Relaxed structures from a DFT study of NbCp adsorbed on Si-terminated NbSi2(10-12)

They can include metastable forms and reference structures, such as a clean host or a free molecule. Learned potentials proposed many of the starting structures, and made any amorphous part.

A slab (C5H5Nb28Si60), relaxed in rev-vdW-DF2 with the first 45 atoms held:
98
Lattice="14.3393 0 0 -4.658 10.7008 0 0 0 25" pbc="T T F"
Si 10.837 1.617 6
Si 6.56 2.243 6.037
Si -0.275 5.184 6
Si 9.787 5.81 6.037
Si 2.952 8.751 6
Si -1.325 9.377 6.037
Si 13.782 0.504 6.487
Si 2.67 4.071 6.487
Si 5.897 7.638 6.487
Nb 8.364 0.541 6.881
Si 4.105 1.081 6.863
Nb 11.592 4.108 6.881
Si 7.332 4.648 6.863
Nb 0.479 7.674 6.881
Si 10.559 8.215 6.863
Nb 0.284 2.986 7.313
Nb 3.511 6.553 7.313
Nb 6.738 10.12 7.313
Nb 1.702 0.082 7.744
Nb 4.929 3.648 7.744
Nb 8.156 7.215 7.744
Si 9.119 3.031 7.763
Si -1.993 6.598 7.763
Si 1.234 10.165 7.763
Si 12.238 1.901 8.138
Si 1.126 5.468 8.138
Si 4.353 9.035 8.138
Si 6.803 2.023 8.588
Si 2.526 2.649 8.626
Si 10.03 5.59 8.588
Si 5.753 6.216 8.626
Si -1.082 9.157 8.588
Si 8.981 9.783 8.626
Si 9.748 0.911 9.076
Si -1.364 4.478 9.076
Si 1.863 8.045 9.076
Nb 4.331 0.947 9.47
Si 0.071 1.487 9.451
Nb 7.558 4.514 9.47
Si 3.298 5.054 9.451
Nb 10.785 8.081 9.47
Si 6.525 8.621 9.451
Nb 10.589 3.393 9.901
Nb -0.523 6.96 9.901
Nb 2.704 10.526 9.901
Nb 12.003 0.493 10.319
Si 5.09 3.418 10.318
Nb 0.893 4.071 10.322
Si 8.319 6.985 10.317
Nb 4.126 7.606 10.305
Si -2.805 10.556 10.322
Si 8.223 2.304 10.726
Si 11.451 5.867 10.718
Si 0.321 9.426 10.714
Si 12.835 3.07 11.178
Si 5.967 5.982 11.222
Si 1.721 6.604 11.158
Si 4.959 10.195 11.155
Si 2.716 2.431 11.27
Si 9.182 9.567 11.268
Si 5.718 1.315 11.706
Si 8.922 4.887 11.72
Si -2.189 8.455 11.705
Nb 0.304 1.382 12.049
Nb 3.558 4.952 12.041
Nb 6.769 8.509 12.022
Si 2.53 8.999 12.006
Si 10.434 1.912 12.216
Si -0.66 5.479 12.246
Nb 3.358 0.203 12.418
Nb 6.574 3.766 12.409
Nb 9.807 7.335 12.41
Si 12.229 0.297 12.945
Nb 7.95 0.852 12.87
Nb 11.177 4.457 12.871
Nb 0.077 8.035 12.885
Si 1.167 3.885 12.95
Si 4.416 7.416 12.97
Si 4.21 2.634 13.21
Si 7.378 6.217 13.2
Si -3.671 9.776 13.221
Si 12.892 2.702 13.588
Si 8.899 3.285 13.62
Si 1.983 6.45 13.567
Si -2.205 6.873 13.62
Si 5.061 9.783 13.556
Si 0.907 10.402 13.687
Nb 2.799 8.908 14.598
H 4.322 6.816 16.376
C 3.695 7.695 16.508
C 4.149 9.042 16.593
H 5.187 9.366 16.57
H 1.633 6.825 16.653
C 2.277 7.7 16.652
C 1.849 9.047 16.806
C 3.009 9.883 16.769
H 7.68 0.263 16.88
H 0.824 9.378 16.949

A slab (C5H5Nb28Si60), relaxed in rev-vdW-DF2 with the first 45 atoms held:
98
Lattice="14.3393 0 0 -4.658 10.7008 0 0 0 25" pbc="T T F"
Si 10.837 1.617 6
Si 6.56 2.243 6.037
Si -0.275 5.184 6
Si 9.787 5.81 6.037
Si 2.952 8.751 6
Si -1.325 9.377 6.037
Si 13.782 0.504 6.487
Si 2.67 4.071 6.487
Si 5.897 7.638 6.487
Nb 8.364 0.541 6.881
Si 4.105 1.081 6.863
Nb 11.592 4.108 6.881
Si 7.332 4.648 6.863
Nb 0.479 7.674 6.881
Si 10.559 8.215 6.863
Nb 0.284 2.986 7.313
Nb 3.511 6.553 7.313
Nb 6.738 10.12 7.313
Nb 1.702 0.082 7.744
Nb 4.929 3.648 7.744
Nb 8.156 7.215 7.744
Si 9.119 3.031 7.763
Si -1.993 6.598 7.763
Si 1.234 10.165 7.763
Si 12.238 1.901 8.138
Si 1.126 5.468 8.138
Si 4.353 9.035 8.138
Si 6.803 2.023 8.588
Si 2.526 2.649 8.626
Si 10.03 5.59 8.588
Si 5.753 6.216 8.626
Si -1.082 9.157 8.588
Si 8.981 9.783 8.626
Si 9.748 0.911 9.076
Si -1.364 4.478 9.076
Si 1.863 8.045 9.076
Nb 4.331 0.947 9.47
Si 0.071 1.487 9.451
Nb 7.558 4.514 9.47
Si 3.298 5.054 9.451
Nb 10.785 8.081 9.47
Si 6.525 8.621 9.451
Nb 10.589 3.393 9.901
Nb -0.523 6.96 9.901
Nb 2.704 10.526 9.901
Nb 12.005 0.504 10.322
Si 5.092 3.418 10.317
Nb 0.899 4.039 10.305
Si 8.306 6.989 10.321
Nb 4.117 7.627 10.319
Si -2.795 10.552 10.318
Si 8.224 2.3 10.718
Si 11.434 5.859 10.714
Si 0.338 9.438 10.726
Si 2.74 2.415 11.222
Si 12.833 3.037 11.159
Si 1.732 6.628 11.154
Si 4.95 10.204 11.178
Si 5.955 6 11.268
Si 9.17 9.565 11.27
Si 5.695 1.32 11.72
Si 8.924 4.888 11.706
Si -2.167 8.45 11.705
Nb 0.331 1.385 12.041
Nb 3.542 4.942 12.022
Si -0.697 5.432 12.006
Nb 6.758 8.515 12.049
Si 10.453 1.912 12.247
Si 2.549 9.047 12.216
Nb 3.346 0.199 12.41
Nb 6.58 3.767 12.41
Nb 9.812 7.336 12.418
Si 12.28 0.318 12.95
Nb 7.95 0.89 12.871
Nb 11.19 4.468 12.886
Si 4.345 7.432 12.944
Nb 0.065 7.985 12.871
Si 1.19 3.851 12.968
Si 4.152 2.65 13.2
Si 7.442 6.208 13.221
Si -3.675 9.768 13.21
Si -1.238 2.888 13.569
Si 8.907 3.306 13.62
Si 1.836 6.217 13.556
Si 5.009 9.838 13.588
Si 1.013 10.419 13.62
Si -2.322 6.836 13.686
Nb -0.426 5.351 14.598
H 0.896 3.141 16.386
C 0.362 4.08 16.512
H 2.015 5.593 16.534
C 0.951 5.376 16.572
H 12.564 3.425 16.689
C -1.046 4.23 16.678
C -1.334 5.613 16.821
C -0.098 6.329 16.753
H 0.023 7.404 16.849
H -2.318 6.046 16.971

A slab (C5H5Nb28Si60), relaxed in rev-vdW-DF2 with the first 45 atoms held:
98
Lattice="14.3393 0 0 -4.658 10.7008 0 0 0 25" pbc="T T F"
Si 10.837 1.617 6
Si 6.56 2.243 6.037
Si -0.275 5.184 6
Si 9.787 5.81 6.037
Si 2.952 8.751 6
Si -1.325 9.377 6.037
Si 13.782 0.504 6.487
Si 2.67 4.071 6.487
Si 5.897 7.638 6.487
Nb 8.364 0.541 6.881
Si 4.105 1.081 6.863
Nb 11.592 4.108 6.881
Si 7.332 4.648 6.863
Nb 0.479 7.674 6.881
Si 10.559 8.215 6.863
Nb 0.284 2.986 7.313
Nb 3.511 6.553 7.313
Nb 6.738 10.12 7.313
Nb 1.702 0.082 7.744
Nb 4.929 3.648 7.744
Nb 8.156 7.215 7.744
Si 9.119 3.031 7.763
Si -1.993 6.598 7.763
Si 1.234 10.165 7.763
Si 12.238 1.901 8.138
Si 1.126 5.468 8.138
Si 4.353 9.035 8.138
Si 6.803 2.023 8.588
Si 2.526 2.649 8.626
Si 10.03 5.59 8.588
Si 5.753 6.216 8.626
Si -1.082 9.157 8.588
Si 8.981 9.783 8.626
Si 9.748 0.911 9.076
Si -1.364 4.478 9.076
Si 1.863 8.045 9.076
Nb 4.331 0.947 9.47
Si 0.071 1.487 9.451
Nb 7.558 4.514 9.47
Si 3.298 5.054 9.451
Nb 10.785 8.081 9.47
Si 6.525 8.621 9.451
Nb 10.589 3.393 9.901
Nb -0.523 6.96 9.901
Nb 2.704 10.526 9.901
Nb 12.003 0.493 10.318
Si 5.089 3.419 10.318
Nb 0.893 4.072 10.322
Si 8.319 6.985 10.317
Nb 4.126 7.606 10.305
Si -2.806 10.556 10.321
Si 8.223 2.304 10.726
Si 11.451 5.867 10.718
Si 0.321 9.426 10.715
Si 12.836 3.07 11.178
Si 5.968 5.982 11.221
Si 1.72 6.603 11.161
Si 4.959 10.197 11.156
Si 2.716 2.432 11.269
Si 9.183 9.567 11.268
Si 5.718 1.317 11.704
Si 8.922 4.887 11.72
Si -2.188 8.455 11.706
Nb 0.304 1.382 12.049
Nb 3.558 4.953 12.042
Nb 6.769 8.509 12.021
Si 2.53 8.998 12.006
Si 10.434 1.913 12.216
Si -0.659 5.478 12.247
Nb 3.356 0.203 12.417
Nb 6.573 3.766 12.41
Nb 9.807 7.334 12.41
Si 12.231 0.299 12.944
Nb 7.95 0.851 12.871
Si 1.17 3.886 12.95
Nb 11.177 4.457 12.871
Nb 0.078 8.034 12.887
Si 4.416 7.416 12.967
Si 4.21 2.634 13.21
Si 7.38 6.218 13.199
Si -3.671 9.775 13.221
Si 12.896 2.706 13.588
Si 8.898 3.286 13.62
Si 1.997 6.464 13.574
Si -2.206 6.873 13.619
Si 5.059 9.775 13.558
Si 0.9 10.406 13.682
Nb 2.791 8.924 14.599
H 3.461 6.488 16.436
C 3.217 7.544 16.531
H 5.236 8.521 16.481
C 4.155 8.618 16.548
H 0.981 7.536 16.742
C 1.912 8.095 16.716
C 3.424 9.833 16.734
H 8.506 0.131 16.798
C 2.042 9.502 16.842
H 1.227 10.208 16.989

A slab (C5H5Nb28Si60), relaxed in rev-vdW-DF2 with the first 45 atoms held:
98
Lattice="14.3393 0 0 -4.658 10.7008 0 0 0 25" pbc="T T F"
Si 10.837 1.617 6
Si 6.56 2.243 6.037
Si -0.275 5.184 6
Si 9.787 5.81 6.037
Si 2.952 8.751 6
Si -1.325 9.377 6.037
Si 13.782 0.504 6.487
Si 2.67 4.071 6.487
Si 5.897 7.638 6.487
Nb 8.364 0.541 6.881
Si 4.105 1.081 6.863
Nb 11.592 4.108 6.881
Si 7.332 4.648 6.863
Nb 0.479 7.674 6.881
Si 10.559 8.215 6.863
Nb 0.284 2.986 7.313
Nb 3.511 6.553 7.313
Nb 6.738 10.12 7.313
Nb 1.702 0.082 7.744
Nb 4.929 3.648 7.744
Nb 8.156 7.215 7.744
Si 9.119 3.031 7.763
Si -1.993 6.598 7.763
Si 1.234 10.165 7.763
Si 12.238 1.901 8.138
Si 1.126 5.468 8.138
Si 4.353 9.035 8.138
Si 6.803 2.023 8.588
Si 2.526 2.649 8.626
Si 10.03 5.59 8.588
Si 5.753 6.216 8.626
Si -1.082 9.157 8.588
Si 8.981 9.783 8.626
Si 9.748 0.911 9.076
Si -1.364 4.478 9.076
Si 1.863 8.045 9.076
Nb 4.331 0.947 9.47
Si 0.071 1.487 9.451
Nb 7.558 4.514 9.47
Si 3.298 5.054 9.451
Nb 10.785 8.081 9.47
Si 6.525 8.621 9.451
Nb 10.589 3.393 9.901
Nb -0.523 6.96 9.901
Nb 2.704 10.526 9.901
Nb 12.003 0.493 10.319
Si 5.089 3.419 10.318
Nb 0.893 4.071 10.322
Si 8.319 6.985 10.317
Nb 4.126 7.606 10.305
Si -2.806 10.556 10.321
Si 8.223 2.304 10.726
Si 11.451 5.867 10.718
Si 0.321 9.426 10.714
Si 12.835 3.07 11.178
Si 5.967 5.982 11.222
Si 1.721 6.603 11.16
Si 4.959 10.196 11.155
Si 2.716 2.432 11.27
Si 9.182 9.567 11.268
Si 5.718 1.316 11.704
Si 8.922 4.887 11.72
Si -2.188 8.455 11.706
Nb 0.304 1.381 12.049
Nb 3.558 4.953 12.042
Nb 6.769 8.509 12.021
Si 2.53 8.999 12.006
Si 10.434 1.913 12.216
Si -0.659 5.479 12.247
Nb 3.357 0.203 12.417
Nb 6.573 3.766 12.41
Nb 9.807 7.334 12.41
Si 12.23 0.299 12.944
Nb 7.949 0.851 12.871
Si 1.169 3.885 12.95
Nb 11.177 4.457 12.871
Nb 0.078 8.035 12.886
Si 4.416 7.418 12.969
Si 4.21 2.634 13.21
Si 7.379 6.217 13.2
Si -3.671 9.775 13.221
Si 12.895 2.705 13.588
Si 8.898 3.285 13.62
Si 1.993 6.46 13.571
Si -2.205 6.873 13.62
Si 5.063 9.783 13.556
Si 0.903 10.405 13.684
Nb 2.799 8.925 14.598
H 4 6.667 16.403
C 3.517 7.634 16.522
H 5.249 9.058 16.527
C 4.174 8.898 16.569
H 1.346 7.096 16.705
C 2.119 7.86 16.691
C 3.176 9.906 16.746
H 8.012 0.274 16.833
C 1.906 9.256 16.825
H 0.946 9.744 16.971
